Relaxed surfaces of RhMg2 (I4/mmm)

Miller indices refer to the conventional cell with roughly a = 3.2 Å, c = 10.1 Å. A slab's termination, or an adsorbate's site, needn't be the most stable one. Unless it was free, the lattice is the bulk crystal's, which may come from another functional.

A (001) slab (6 Mg and 3 Rh atoms), relaxed in r2SCAN:
9
Lattice="3.1839 0 0 0 3.1839 0 0 0 27.1992" pbc="T T F"
Mg 0 0 7.167
Rh 1.592 1.592 8.578
Mg 0 0 10.026
Mg 1.592 1.592 12.162
Rh 0 0 13.6
Mg 1.592 1.592 15.037
Mg 0 0 17.174
Rh 1.592 1.592 18.621
Mg 0 0 20.032
